Relaxed structures from a DFT study of an N vacancy near the interface of Si3N4 on Si(001)

They can include metastable forms and reference structures, such as a clean host or a free molecule. Learned potentials proposed many of the starting structures, and made any amorphous part.

A periodic cell (H18N71Si163, net moment 1 μB), relaxed in r2SCAN:
252
Lattice="11.5491 0 0 0 11.5491 0 0.5542 0.4135 28.1478" pbc="T T T"
N 6.847 3.531 0.005
N 11.394 5.044 0.078
Si 6.568 8.941 0.066
N 6.547 10.629 0.111
H 0.127 5.99 0.305
N 4.032 3.903 0.431
N 4.147 0.201 0.558
Si 9.709 0.46 0.821
Si 9.916 4.57 0.977
Si 9.722 8.459 0.977
Si 2.471 3.465 1.143
Si 5.631 3.79 1.203
Si 2.539 11.517 1.24
Si 2.814 7.728 1.32
Si 5.637 11.409 1.412
Si 5.206 7.823 1.548
Si 9.965 2.38 2.221
Si 2.129 5.668 2.34
Si 9.769 6.392 2.38
Si 5.881 5.797 2.505
Si 9.628 10.201 2.484
Si 5.987 1.915 2.57
Si 2.158 9.635 2.574
Si 2.263 1.808 2.699
Si 5.715 9.672 2.926
Si 8.03 2.163 3.72
Si 0.187 6.052 3.701
Si 0.199 2.149 3.788
Si 7.87 6.045 3.769
Si 0.098 9.881 3.769
Si 3.965 5.77 3.887
Si 4.141 1.931 4.048
Si 7.822 9.845 3.952
Si 3.837 9.729 4.216
Si 0.187 4.107 5.113
Si 7.93 4.076 5.118
Si 0.17 7.922 5.144
Si 0.164 0.223 5.195
Si 7.893 0.27 5.221
Si 7.851 7.882 5.241
Si 4.046 3.924 5.301
Si 3.947 7.697 5.32
Si 4.005 0.12 5.486
Si 9.831 4.055 6.516
Si 9.808 0.178 6.598
Si 2.066 4.026 6.567
Si 6.021 4.031 6.561
Si 2.021 7.841 6.618
Si 5.93 7.835 6.6
Si 9.81 7.854 6.551
Si 2.015 0.198 6.685
Si 6.011 0.186 6.679
Si 9.817 2.146 7.914
Si 9.815 5.946 7.934
Si 9.805 9.767 7.942
Si 2.048 2.147 7.986
Si 5.981 2.145 7.978
Si 2.06 5.926 7.962
Si 5.97 5.929 7.959
Si 2.069 9.765 7.972
Si 5.971 9.756 7.968
Si 4.016 2.149 9.298
Si 7.916 2.148 9.314
Si 11.694 2.144 9.347
Si 7.891 5.946 9.31
Si 11.715 5.928 9.335
Si 4.014 5.951 9.29
Si 7.884 9.737 9.332
Si 11.715 9.744 9.344
Si 4.021 9.77 9.304
Si 4.024 0.179 10.598
Si 7.896 0.178 10.598
Si 11.721 0.169 10.626
Si 4.01 4.065 10.685
Si 7.888 4.063 10.715
Si 11.724 4.056 10.739
Si 4.019 7.844 10.698
Si 7.874 7.819 10.736
Si 11.734 7.818 10.738
Si 5.959 0.214 11.921
Si 2.11 0.197 11.957
Si 5.928 4.083 12.045
Si 9.802 11.666 11.963
Si 2.118 4.078 12.094
Si 9.807 4.069 12.088
Si 2.122 7.831 12.115
Si 5.922 7.825 12.097
Si 9.804 7.782 12.093
Si 2.148 2.098 13.347
Si 5.889 2.119 13.306
Si 9.81 2.054 13.261
Si 9.815 9.749 13.347
Si 2.092 9.851 13.333
Si 5.991 9.861 13.279
Si 2.147 5.935 13.593
Si 5.889 5.914 13.559
Si 9.815 5.925 13.582
Si 7.859 2.011 14.527
Si 11.729 2.023 14.59
Si 4.065 10.016 14.583
Si 7.886 9.72 14.671
Si 11.728 9.781 14.715
Si 4.029 2.182 14.78
Si 7.825 5.854 14.913
Si 11.771 5.94 14.982
Si 4.029 5.925 15.114
Si 7.882 11.698 15.909
Si 4.142 8.212 15.985
Si 11.659 11.726 16.021
Si 4.028 0.282 16.132
Si 7.867 3.752 16.057
Si 11.702 3.805 16.076
Si 7.797 7.863 16.164
Si 0.328 7.988 16.255
Si 3.989 3.793 16.55
H 9.647 9.804 17.175
Si 9.7 0.686 17.285
Si 9.787 3.167 17.268
Si 9.78 8.309 17.31
Si 2.394 8.698 17.42
Si 6.064 11.666 17.359
Si 2.005 11.802 17.402
Si 5.926 8.504 17.48
Si 6.173 3.205 17.599
Si 1.787 3.337 17.697
N 6.099 10.113 18.196
N 2.15 10.28 18.305
N 6.37 1.524 18.413
N 1.608 1.67 18.474
N 2.804 7.425 18.569
H 6.413 6.648 18.841
N 5.673 7.339 18.762
N 9.776 4.054 18.85
N 6.588 4.292 18.949
N 1.298 4.558 18.912
H 6.878 10.084 18.867
H 11.602 7.262 18.954
N 3.988 5.027 19.446
Si 4.201 6.768 19.406
Si 9.948 11.168 19.404
N 11.184 9.928 19.525
Si 8.199 4.133 19.644
Si 1.393 7.37 19.558
Si 9.882 8.726 19.612
Si 11.297 4.292 19.729
Si 1.31 10.193 19.843
Si 0.745 1.424 20.016
Si 6.581 1.641 20.14
N 8.77 10.072 20.107
N 10.651 0.896 20.249
Si 5.3 4.14 20.179
Si 2.42 4.869 20.244
H 10.02 1.676 20.405
N 7.848 2.696 20.583
N 0.477 2.971 20.644
N 1.735 8.767 20.576
N 5.086 2.468 20.671
N 1.751 6.335 20.831
N 1.624 11.66 20.842
H 4.151 11.28 20.932
N 9.334 7.78 20.986
H 6.154 8.713 20.968
N 8.353 5.112 21.077
N 10.927 5.104 21.25
N 4.187 7.082 21.202
N 6.488 0.517 21.477
Si 2.622 7.689 21.541
H 6.496 5.572 21.577
Si 8.395 9.211 21.581
N 5.737 4.902 21.669
Si 9.585 6.179 21.676
N 6.639 9.178 21.735
N 3.037 4.258 21.763
Si 11.216 3.532 22.027
Si 8.283 3.638 21.979
N 4.196 11.393 21.951
Si 5.123 1.501 22.084
Si 4.272 5.587 22.19
Si 5.983 10.644 22.312
N 9.757 2.82 22.372
Si 2.498 11.864 22.363
H 11.609 8.783 22.471
Si 2.433 2.999 22.796
H 11.019 11.59 22.807
N 11.34 8.002 23.058
N 2.448 8.16 23.099
N 0.76 3.092 23.222
N 8.983 9.553 23.218
N 9.3 6.436 23.415
N 7.959 3.832 23.694
N 5.362 1.879 23.766
Si 9.843 8.098 23.828
N 2.119 10.942 23.832
N 10.889 11.539 23.817
N 8.236 0.976 23.889
Si 9.089 2.455 23.897
N 4.196 5.891 23.878
Si 1.152 7.478 23.927
N 6.209 10.787 24.018
N 1.38 5.824 24.057
H 4.467 7.98 24.128
Si 9.229 11.094 24.187
N 3.063 3.454 24.309
Si 2.698 9.314 24.318
H 0.578 5.323 24.425
Si 6.625 0.866 24.491
Si 8.382 5.349 24.468
N 4.351 8.872 24.598
Si 2.812 5.148 24.704
Si 11.947 2.776 24.844
N 7.018 6.304 24.848
Si 0.769 11.577 24.809
Si 4.436 2.744 25.027
Si 5.482 5.61 24.979
N 10.25 2.543 25.072
N 1.442 8.492 25.319
Si 5.623 9.747 25.282
N 1.26 1.522 25.544
N 10.116 8.407 25.55
N 5.233 4.089 25.723
N 11.926 4.123 25.889
N 8.798 10.831 25.854
N 9.095 4.912 26
N 6.573 1.03 26.206
Si 10.288 3.758 26.249
N 11.868 10.734 26.163
N 3.905 1.713 26.297
N 6.983 8.82 26.26
Si 11.676 9.053 26.27
N 2.817 5.278 26.438
Si 6.746 7.059 26.421
Si 8.823 9.216 26.355
N 5.175 6.474 26.528
N 4.758 10.581 26.464
Si 2.289 1.725 26.949
Si 5.024 0.626 26.998
Si 4.441 5.007 27.032
H 4.067 10.022 26.951
Si 8.008 11.936 27.047
Si 1.404 4.579 27.151
H 10.241 3.265 27.621
Si 8.569 5.092 27.681
N 7.761 6.583 27.672
Si 11.99 11.082 27.85
N 9.044 1.327 27.9
N 2.037 3.184 27.933
H 2.993 8.327 28.033
N 11.61 9.245 28.03
N 2.032 11.884 27.988
H 7.75 2.98 28.109
H 8.355 7.316 28.053
N 8.845 8.99 28.059

A periodic cell (H18N71Si163, charge +1), relaxed in HSE06:
252
Lattice="11.5491 0 0 0 11.5491 0 0.5542 0.4135 28.1478" pbc="T T T"
N 6.833 3.544 0.006
Si 6.573 8.956 0.032
N 11.379 4.999 0.114
N 6.537 10.644 0.085
H 0.098 5.953 0.319
N 4.144 0.229 0.543
N 4.052 3.913 0.504
Si 9.695 0.446 0.751
Si 9.91 4.528 1.012
Si 9.73 8.467 0.95
Si 2.481 3.453 1.164
Si 5.658 3.792 1.244
Si 2.54 11.516 1.22
Si 2.827 7.723 1.337
Si 5.632 11.415 1.385
Si 5.222 7.833 1.547
Si 9.957 2.335 2.213
Si 2.131 5.663 2.349
Si 9.77 6.388 2.374
Si 5.894 5.812 2.518
Si 9.643 10.205 2.46
Si 5.994 1.899 2.581
Si 2.172 9.64 2.573
Si 2.259 1.787 2.707
Si 5.719 9.686 2.915
Si 8.036 2.145 3.729
Si 0.185 6.052 3.7
Si 0.192 2.135 3.787
Si 7.879 6.052 3.779
Si 0.104 9.884 3.76
Si 3.97 5.771 3.889
Si 7.832 9.85 3.935
Si 4.143 1.926 4.053
Si 3.846 9.739 4.215
Si 0.177 4.102 5.104
Si 7.93 4.072 5.112
Si 0.167 7.927 5.136
Si 0.163 0.217 5.196
Si 7.896 0.26 5.227
Si 7.853 7.893 5.237
Si 4.045 3.924 5.299
Si 3.949 7.703 5.313
Si 4.005 0.121 5.495
Si 9.825 4.055 6.515
Si 9.809 7.861 6.549
Si 9.809 0.174 6.604
Si 2.058 4.029 6.558
Si 6.019 4.028 6.556
Si 2.02 7.848 6.609
Si 5.929 7.841 6.595
Si 2.011 0.2 6.689
Si 6.013 0.183 6.684
Si 9.809 2.148 7.914
Si 9.808 5.949 7.93
Si 5.977 2.146 7.977
Si 2.035 2.153 7.984
Si 2.049 5.931 7.954
Si 5.966 5.932 7.953
Si 2.062 9.766 7.975
Si 5.967 9.755 7.975
Si 9.803 9.765 7.953
Si 4.006 2.155 9.29
Si 7.907 2.151 9.315
Si 11.682 2.151 9.346
Si 7.884 5.95 9.308
Si 11.705 5.933 9.333
Si 4.006 5.957 9.28
Si 7.88 9.739 9.34
Si 4.014 9.774 9.306
Si 11.711 9.744 9.353
Si 4.011 0.187 10.592
Si 7.887 0.185 10.6
Si 11.707 0.177 10.623
Si 3.997 4.071 10.677
Si 7.878 4.069 10.711
Si 11.708 4.061 10.739
Si 4.01 7.845 10.697
Si 7.866 7.819 10.738
Si 11.719 7.816 10.746
Si 5.945 0.224 11.918
Si 2.095 0.209 11.952
Si 5.914 4.087 12.04
Si 9.792 11.677 11.967
Si 2.106 4.08 12.088
Si 9.791 4.073 12.092
Si 2.112 7.829 12.117
Si 5.913 7.829 12.1
Si 9.788 7.786 12.11
Si 2.131 2.106 13.348
Si 5.878 2.127 13.308
Si 9.793 2.062 13.272
Si 2.068 9.858 13.319
Si 5.977 9.872 13.275
Si 9.792 9.764 13.353
Si 2.131 5.928 13.594
Si 5.879 5.913 13.559
Si 9.794 5.919 13.595
Si 7.841 2.014 14.539
Si 11.714 2.038 14.597
Si 4.04 10.022 14.559
Si 7.863 9.745 14.681
Si 11.709 9.791 14.708
Si 4.015 2.192 14.776
Si 7.806 5.841 14.927
Si 11.756 5.933 14.985
Si 4.017 5.919 15.103
Si 7.845 11.718 15.945
Si 4.126 8.216 15.954
Si 11.643 11.737 16.017
Si 4.015 0.281 16.111
Si 7.829 3.731 16.091
Si 11.68 3.804 16.106
Si 7.79 7.869 16.144
Si 11.856 7.993 16.237
Si 3.969 3.801 16.554
H 9.635 9.819 17.135
Si 9.692 0.679 17.29
Si 9.757 3.144 17.292
Si 9.766 8.326 17.296
Si 2 0.267 17.383
Si 5.915 8.512 17.443
Si 2.377 8.703 17.385
Si 6.012 11.68 17.397
Si 6.122 3.181 17.651
Si 1.783 3.333 17.723
N 6.068 10.105 18.179
N 2.15 10.278 18.246
N 6.229 1.526 18.477
N 1.626 1.668 18.473
N 2.78 7.463 18.56
H 6.362 6.593 18.725
N 5.659 7.324 18.69
N 9.736 3.964 18.899
N 1.288 4.55 18.943
H 11.588 7.285 18.905
H 6.814 10.072 18.88
N 6.562 4.278 18.975
N 3.971 5.082 19.444
Si 4.191 6.813 19.378
N 11.201 9.9 19.442
Si 9.981 11.148 19.397
Si 1.362 7.425 19.545
Si 9.892 8.709 19.604
Si 8.149 4.033 19.695
Si 11.284 4.241 19.74
Si 1.315 10.212 19.785
Si 0.824 1.391 20.047
N 8.817 10.061 20.118
Si 6.311 1.65 20.241
Si 5.267 4.2 20.209
Si 2.416 4.972 20.236
N 10.732 0.829 20.264
H 10.112 1.602 20.471
N 1.694 8.806 20.566
N 4.913 2.595 20.718
N 7.681 2.629 20.672
N 0.459 2.933 20.651
N 1.73 6.413 20.82
H 4.074 10.034 20.841
N 1.73 11.613 20.803
N 9.35 7.745 20.975
H 6.223 8.59 21.022
N 8.346 5.036 21.104
N 4.208 7.179 21.153
N 10.915 5.057 21.259
N 5.949 0.477 21.485
H 6.546 5.617 21.547
Si 2.654 7.785 21.501
Si 8.42 9.196 21.579
N 5.743 5.008 21.663
Si 9.569 6.135 21.673
N 6.703 9.155 21.719
N 3.042 4.509 21.82
N 4.043 10.167 21.852
Si 11.133 3.462 21.999
Si 8.207 3.582 22.025
Si 4.684 1.577 22.134
Si 4.332 5.761 22.205
Si 2.857 11.434 22.185
Si 5.743 10.474 22.259
N 9.696 2.743 22.369
H 11.637 8.583 22.386
H 11.035 11.591 22.778
N 11.343 7.863 23.037
Si 2.088 4.072 23.109
N 2.464 8.021 23.109
N 0.7 3.158 23.225
N 9.032 9.528 23.209
N 9.284 6.402 23.411
N 7.962 3.806 23.747
N 5.294 1.947 23.774
Si 9.848 8.061 23.813
N 2.176 10.83 23.769
N 10.913 11.554 23.789
N 8.195 0.929 23.853
Si 9.066 2.404 23.92
N 4.316 5.984 23.935
Si 1.158 7.357 23.886
N 6.06 10.764 23.971
N 1.527 5.648 24.066
Si 9.245 11.078 24.159
H 4.462 7.888 24.273
Si 2.698 9.214 24.304
Si 6.536 0.843 24.399
N 3.013 3.619 24.427
Si 8.422 5.321 24.5
H 0.821 5.204 24.712
N 4.313 8.786 24.721
Si 0.846 11.525 24.721
Si 11.94 2.73 24.85
Si 3.043 5.279 24.943
N 7.094 6.296 24.934
Si 4.388 2.766 25.024
N 10.248 2.527 25.085
Si 5.57 5.623 25.052
N 1.418 8.33 25.295
Si 5.572 9.748 25.288
N 1.289 1.484 25.497
N 10.114 8.388 25.532
N 5.144 4.136 25.768
N 8.823 10.833 25.832
N 11.957 4.108 25.89
N 9.133 4.897 26.038
N 6.552 0.996 26.14
N 11.978 10.661 26.087
Si 11.685 8.997 26.229
N 3.894 1.715 26.285
Si 10.311 3.733 26.276
N 6.998 8.837 26.28
Si 8.84 9.227 26.342
Si 6.81 7.08 26.481
N 4.745 10.571 26.498
N 2.822 5.425 26.62
N 5.247 6.481 26.599
Si 2.293 1.706 26.932
Si 5.023 0.625 26.974
H 4.042 10.025 26.976
Si 7.987 11.939 26.995
Si 4.474 5.059 27.139
Si 1.41 4.566 27.197
H 10.319 3.238 27.652
Si 8.585 5.083 27.709
N 7.823 6.597 27.73
Si 11.996 11.056 27.773
N 9.016 1.335 27.862
N 2.076 3.175 27.923
N 8.855 9.016 28.048
N 11.602 9.242 27.984
N 2.02 11.881 27.982
H 7.722 2.99 28.085
H 8.424 7.322 28.105
H 3.002 8.322 28.055

A periodic cell (H18N71Si163, charge +1), relaxed in HSE06:
252
Lattice="11.5491 0 0 0 11.5491 0 0.5542 0.4135 28.1478" pbc="T T T"
N 6.856 3.527 0.024
Si 6.559 8.938 0.043
N 11.399 5.003 0.093
N 6.532 10.627 0.1
H 0.094 5.97 0.263
N 4.041 3.923 0.469
N 4.148 0.2 0.57
Si 9.696 0.447 0.795
Si 9.923 4.538 0.985
Si 9.716 8.464 0.967
Si 2.483 3.458 1.155
Si 5.644 3.791 1.22
Si 2.542 11.51 1.244
Si 2.818 7.721 1.347
Si 5.638 11.401 1.409
Si 5.212 7.823 1.558
Si 9.96 2.353 2.22
Si 2.128 5.657 2.351
Si 9.772 6.38 2.371
Si 5.887 5.798 2.515
Si 9.63 10.199 2.482
Si 5.988 1.905 2.578
Si 2.166 9.633 2.589
Si 2.265 1.798 2.709
Si 5.719 9.671 2.932
Si 8.031 2.152 3.728
Si 0.184 6.048 3.703
Si 0.196 2.14 3.79
Si 7.877 6.044 3.774
Si 0.098 9.879 3.772
Si 3.967 5.765 3.891
Si 7.827 9.844 3.956
Si 4.145 1.924 4.06
Si 3.844 9.733 4.227
Si 0.178 4.102 5.111
Si 7.928 4.072 5.118
Si 0.165 7.921 5.143
Si 0.162 0.219 5.199
Si 7.893 0.265 5.23
Si 7.853 7.881 5.242
Si 4.045 3.922 5.306
Si 3.949 7.695 5.319
Si 4.005 0.119 5.501
Si 9.825 4.054 6.519
Si 9.807 0.175 6.606
Si 2.059 4.027 6.564
Si 6.019 4.028 6.562
Si 2.02 7.843 6.613
Si 5.93 7.835 6.6
Si 9.808 7.855 6.555
Si 2.01 0.2 6.692
Si 6.013 0.183 6.689
Si 9.809 2.148 7.919
Si 9.81 5.945 7.938
Si 5.977 2.146 7.983
Si 2.036 2.152 7.989
Si 2.051 5.929 7.96
Si 5.967 5.929 7.96
Si 2.064 9.764 7.976
Si 5.97 9.752 7.976
Si 9.803 9.764 7.953
Si 7.908 2.15 9.32
Si 4.007 2.154 9.296
Si 7.885 5.947 9.314
Si 11.708 5.931 9.338
Si 4.007 5.955 9.286
Si 7.882 9.736 9.341
Si 4.016 9.772 9.306
Si 11.683 2.15 9.351
Si 11.713 9.742 9.353
Si 4.014 0.184 10.595
Si 7.888 0.182 10.602
Si 11.711 0.174 10.626
Si 3.999 4.07 10.682
Si 7.88 4.067 10.717
Si 11.712 4.06 10.743
Si 4.013 7.845 10.7
Si 7.869 7.818 10.741
Si 11.722 7.815 10.748
Si 5.948 0.221 11.921
Si 2.1 0.204 11.954
Si 5.916 4.086 12.045
Si 9.794 11.671 11.967
Si 2.109 4.08 12.094
Si 9.795 4.073 12.095
Si 2.116 7.83 12.12
Si 5.916 7.829 12.102
Si 9.792 7.785 12.111
Si 2.139 2.103 13.348
Si 5.883 2.125 13.31
Si 9.8 2.059 13.267
Si 2.072 9.856 13.325
Si 5.98 9.87 13.279
Si 9.793 9.761 13.357
Si 2.137 5.93 13.598
Si 5.883 5.914 13.562
Si 9.799 5.921 13.597
Si 7.85 2.017 14.533
Si 11.721 2.028 14.591
Si 4.045 10.019 14.566
Si 7.864 9.742 14.686
Si 11.71 9.784 14.71
Si 4.021 2.19 14.779
Si 7.811 5.848 14.929
Si 11.761 5.932 14.986
Si 4.022 5.922 15.108
Si 7.852 11.722 15.937
Si 4.127 8.217 15.968
Si 11.646 11.731 16.017
Si 4.018 0.281 16.116
Si 7.852 3.737 16.082
Si 11.695 3.798 16.093
Si 7.784 7.872 16.157
Si 11.851 7.989 16.244
Si 3.984 3.803 16.554
H 9.636 9.821 17.14
Si 9.695 0.681 17.287
Si 9.779 3.146 17.287
Si 9.762 8.329 17.307
Si 2 0.255 17.385
Si 2.37 8.695 17.392
Si 6.023 11.694 17.39
Si 5.911 8.527 17.462
Si 6.148 3.198 17.64
Si 1.795 3.325 17.712
N 6.076 10.127 18.183
N 2.143 10.271 18.259
N 6.253 1.542 18.468
N 1.63 1.657 18.472
N 2.776 7.457 18.561
N 5.655 7.372 18.74
H 6.38 6.665 18.807
N 9.775 3.975 18.889
N 1.307 4.546 18.925
H 11.589 7.256 18.912
H 6.83 10.093 18.877
N 6.608 4.304 18.956
N 3.993 5.101 19.43
Si 4.182 6.834 19.401
Si 9.969 11.16 19.401
Si 1.365 7.387 19.55
N 11.184 9.907 19.456
Si 9.872 8.719 19.616
Si 8.191 4.052 19.68
Si 11.308 4.251 19.744
Si 1.298 10.181 19.786
Si 0.807 1.393 20.031
N 8.802 10.077 20.126
Si 6.36 1.68 20.223
Si 5.317 4.258 20.18
Si 2.437 4.932 20.225
N 10.719 0.855 20.253
H 10.103 1.627 20.482
N 7.748 2.631 20.649
N 0.514 2.942 20.649
N 1.683 8.775 20.569
N 4.989 2.652 20.694
N 1.74 6.366 20.821
N 1.692 11.603 20.813
H 4.062 10.253 20.854
N 9.331 7.76 20.983
H 6.195 8.696 20.977
N 8.378 5.048 21.09
N 4.171 7.162 21.186
N 10.943 5.062 21.264
N 5.951 0.546 21.506
Si 2.604 7.737 21.536
H 6.543 5.677 21.581
Si 8.397 9.215 21.591
N 5.761 5.039 21.655
Si 9.591 6.148 21.682
N 6.669 9.218 21.71
N 3.063 4.4 21.782
N 4.028 10.335 21.872
Si 11.23 3.484 22.024
Si 8.276 3.591 22.003
Si 4.786 1.732 22.156
Si 4.308 5.714 22.203
Si 2.714 11.407 22.222
Si 5.747 10.545 22.295
N 9.77 2.77 22.363
H 11.603 8.73 22.472
Si 2.474 3.239 22.843
H 11.025 11.591 22.799
N 11.322 7.951 23.053
N 2.429 8.084 23.123
N 0.824 3.014 23.192
N 8.991 9.535 23.226
N 9.288 6.412 23.416
N 7.99 3.797 23.713
N 5.353 1.953 23.807
Si 9.829 8.076 23.828
N 2.148 10.867 23.801
N 10.903 11.527 23.807
N 8.218 0.936 23.854
Si 9.103 2.405 23.896
N 4.23 5.923 23.91
Si 1.121 7.428 23.935
N 6.081 10.782 23.997
N 1.382 5.781 24.101
H 4.45 7.909 24.237
Si 9.236 11.071 24.178
Si 2.694 9.239 24.336
Si 6.579 0.847 24.435
N 3.083 3.505 24.372
Si 8.401 5.318 24.483
H 0.629 5.281 24.571
N 4.322 8.806 24.692
Si 11.992 2.734 24.84
Si 2.847 5.206 24.765
Si 0.807 11.547 24.771
N 7.046 6.279 24.889
N 10.289 2.521 25.05
Si 5.504 5.615 25.021
Si 4.458 2.759 25.087
N 1.414 8.445 25.32
Si 5.584 9.744 25.298
N 1.308 1.483 25.527
N 10.105 8.398 25.549
N 5.23 4.112 25.778
N 8.802 10.825 25.846
N 11.96 4.08 25.888
N 9.123 4.88 26.012
N 11.903 10.715 26.137
N 6.564 0.995 26.17
Si 10.315 3.721 26.247
N 3.918 1.711 26.328
N 6.984 8.822 26.278
Si 11.662 9.043 26.257
Si 6.774 7.057 26.447
Si 8.822 9.217 26.355
N 2.824 5.315 26.491
N 4.743 10.562 26.502
N 5.2 6.487 26.562
Si 5.036 0.607 27.006
Si 2.304 1.704 26.96
H 4.061 10.007 26.998
Si 7.993 11.927 27.025
Si 4.452 5.034 27.077
Si 1.42 4.556 27.166
H 10.276 3.227 27.623
Si 8.586 5.072 27.685
N 7.798 6.575 27.689
Si 11.987 11.074 27.824
N 9.024 1.316 27.891
N 2.063 3.17 27.941
N 11.593 9.254 28.014
N 2.025 11.875 28.004
H 7.748 2.974 28.119
H 8.387 7.308 28.072
H 2.996 8.321 28.063
N 8.84 8.995 28.06
